Relaxed surfaces of Ba6SnO2 (C2/m)

Miller indices refer to the conventional cell with roughly a = 15.2 Å, b = 5.8 Å, c = 11.4 Å, beta = 128.8°. A slab's termination, or an adsorbate's site, needn't be the most stable one. Unless it was free, the lattice is the bulk crystal's, which may come from another functional.

A (001) slab with Ba20O8 beyond the crystal's formula (Ba32O12Sn2, net moment 4.4 μB), relaxed in r2SCAN+rVV10:
46
Lattice="8.0732 0 0 -4.1373 10.5645 0 0 0 38.6495" pbc="T T F"
Ba 6.523 3.507 8.392
Ba -0.197 9.029 8.518
Ba 3.47 10.561 9.802
Ba 3.112 6.667 9.868
O -0.206 2.502 10.084
Ba 2.3 2.85 10.441
O 1.141 8.277 10.36
Ba -0.329 6.289 11.373
O 1.9 5.148 11.463
O 7.161 0.18 12.224
Ba 6.92 2.631 12.517
Ba 0.843 9.652 12.522
Ba -3.229 9.8 13.546
Ba 3.027 5.089 13.641
Ba 4.479 1.306 16.384
Ba -1.47 6.607 16.351
Ba 0.41 2.857 17.265
Ba 2.388 8.119 17.334
O 2.691 1.99 17.961
O 4.725 7.26 17.97
Ba -2.49 9.922 18.238
Ba 3.757 4.642 18.254
Sn 6.529 0.603 19.325
Sn 0.506 5.799 19.324
Ba 3.277 1.76 20.395
Ba -2.686 7.044 20.412
O 4.343 4.412 20.688
O -1.828 9.707 20.679
Ba 0.509 8.848 21.316
Ba 6.625 3.545 21.385
Ba 2.555 5.096 22.265
Ba -3.706 10.359 22.298
Ba 4.007 1.314 25.009
Ba -1.947 7.167 25.104
Ba 0.114 3.772 26.132
Ba 2.054 7.314 26.128
O -0.126 6.223 26.426
O 5.135 1.254 27.187
Ba 7.363 0.113 27.277
Ba 4.735 3.552 28.209
O 1.756 8.69 28.289
O -0.833 3.901 28.566
Ba -0.573 6.406 28.847
Ba -0.214 10.3 28.782
Ba 3.094 7.938 30.132
Ba 0.512 2.895 30.258

A (001) slab with Ba18O6 beyond the crystal's formula (Ba30O10Sn2, net moment 3.6 μB), relaxed in r2SCAN+rVV10:
42
Lattice="8.0732 0 0 -4.1373 10.5645 0 0 0 36.887" pbc="T T F"
Ba 4.92 5.354 8.073
Ba -0.318 8.348 8.233
Ba 2.009 1.487 8.796
Ba 5.924 1.157 9.505
O -1.826 6.837 9.549
O -0.408 10.484 9.455
Ba -0.115 5.473 10.923
Ba 4.296 7.79 10.942
O 5.369 1.33 12.038
Ba -0.255 9.891 12.016
Ba 4.098 3.47 12.358
Ba -0.376 1.27 12.942
Ba -1.546 6.638 15.38
Ba 4.525 1.197 15.73
Ba 2.426 8.152 16.315
Ba 0.436 2.893 16.616
O 4.704 7.241 17.014
Ba 3.711 4.642 17.209
O 2.711 1.937 17.264
Ba -2.453 9.927 17.399
Sn 0.479 5.915 18.328
Sn 6.555 0.487 18.559
Ba -2.723 7.04 19.488
O 4.324 4.465 19.623
Ba 3.324 1.76 19.678
O -1.807 9.726 19.873
Ba 6.599 3.51 20.271
Ba 0.472 8.815 20.572
Ba 2.51 5.205 21.157
Ba -3.63 10.329 21.507
Ba -0.663 5.132 23.945
Ba 2.937 2.933 24.529
O 1.666 5.072 24.849
Ba 3.152 7.076 24.871
Ba -1.398 9.177 25.945
Ba 7.149 0.929 25.964
O -3.35 10.13 27.338
Ba 1.11 5.245 27.382
O 3.305 6.483 27.432
Ba 5.026 4.915 28.091
Ba 3.215 8.619 28.654
Ba 2.115 1.049 28.814

A (001) slab with Ba22O8 beyond the crystal's formula (Ba34O12Sn2, net moment 3.2 μB), relaxed in r2SCAN+rVV10:
48
Lattice="8.0732 0 0 -4.1373 10.5645 0 0 0 38.6495" pbc="T T F"
Ba 2.737 7.901 7.706
Ba -1.506 6.203 8.204
O 4.828 7.71 8.874
Ba 5.473 1.322 9.099
Ba -2.499 10.253 9.379
Ba 2.344 3.925 9.96
O 3.288 1.581 10.058
Ba 4.354 7.092 11.322
O -2.312 9.579 11.851
O 3.729 4.484 12.013
Ba -0.117 8.3 12.135
Ba 3.036 1.378 12.519
Ba 6.149 3.899 12.504
Ba 3.792 10.251 13.345
Ba 2.354 5.069 13.94
Ba -1.622 6.774 16.27
Ba 4.528 1.209 16.476
Ba 0.407 2.788 17.3
Ba 2.379 8.172 17.359
O 4.68 7.292 17.949
O 2.708 1.95 18.026
Ba 3.77 4.598 18.181
Ba -2.488 9.96 18.279
Sn 0.476 5.794 19.188
Sn 6.559 0.609 19.462
Ba -2.688 7.007 20.371
Ba 3.265 1.804 20.469
O 4.327 4.452 20.623
O -1.783 9.675 20.7
Ba 6.628 3.614 21.349
Ba 0.518 8.795 21.29
Ba 2.507 5.193 22.174
Ba -3.554 10.193 22.38
Ba 4.68 1.333 24.709
Ba -0.894 6.716 25.304
Ba 0.885 2.503 26.146
Ba 3.999 5.024 26.131
Ba 3.014 8.667 26.514
O 3.306 1.919 26.636
O -2.864 7.388 26.798
Ba -1.457 9.875 27.327
O 3.746 4.822 28.591
Ba 4.691 2.478 28.689
Ba 5.397 6.714 29.27
Ba 1.562 5.08 29.55
O -1.931 9.257 29.775
Ba 0.468 0.2 30.445
Ba 0.161 9.066 30.944

A (001) slab with Ba20O4 beyond the crystal's formula (Ba32O8Sn2, net moment 4.8 μB), relaxed in r2SCAN+rVV10:
42
Lattice="8.0732 0 0 -4.1373 10.5645 0 0 0 38.6495" pbc="T T F"
Ba 6.939 2.007 8.752
Ba 2.703 4.1 9.03
Ba -1.461 10.118 9.203
Ba -1.541 6.094 10.011
Ba 2.225 8.568 10.084
O 0.114 9.585 11.009
Ba 4.453 1.341 12.044
O -1.396 5.931 12.493
Ba 0.055 3.972 12.892
Ba 4.245 5.786 13.138
Ba -0.263 8.136 13.08
Ba -3.887 10.344 13.52
Ba 4.55 1.477 16.3
Ba -1.579 6.458 16.585
Ba 2.394 8.119 17.272
Ba 0.434 2.844 17.352
O 2.734 1.997 17.994
O 4.66 7.223 18.073
Ba -2.303 9.883 18.125
Ba 3.572 4.678 18.26
Sn 6.59 0.513 19.199
Sn 0.445 5.889 19.45
Ba 3.462 1.724 20.389
Ba 5.2 7.084 20.525
O -1.762 9.744 20.577
O 4.301 4.405 20.656
Ba 6.6 3.559 21.298
Ba 0.503 8.848 21.378
Ba -3.597 10.509 22.064
Ba 2.485 4.925 22.349
Ba -1.289 6.623 25.129
Ba 2.79 0.616 25.512
Ba 3.161 8.831 25.569
Ba 6.98 2.43 25.758
O 0.358 0.471 26.157
Ba 2.581 5.062 26.605
O 2.784 7.381 27.64
Ba 0.503 0.308 28.638
Ba 0.672 8.398 28.566
Ba 4.358 6.849 29.446
Ba 4.332 2.302 29.619
Ba 0.096 4.395 29.897
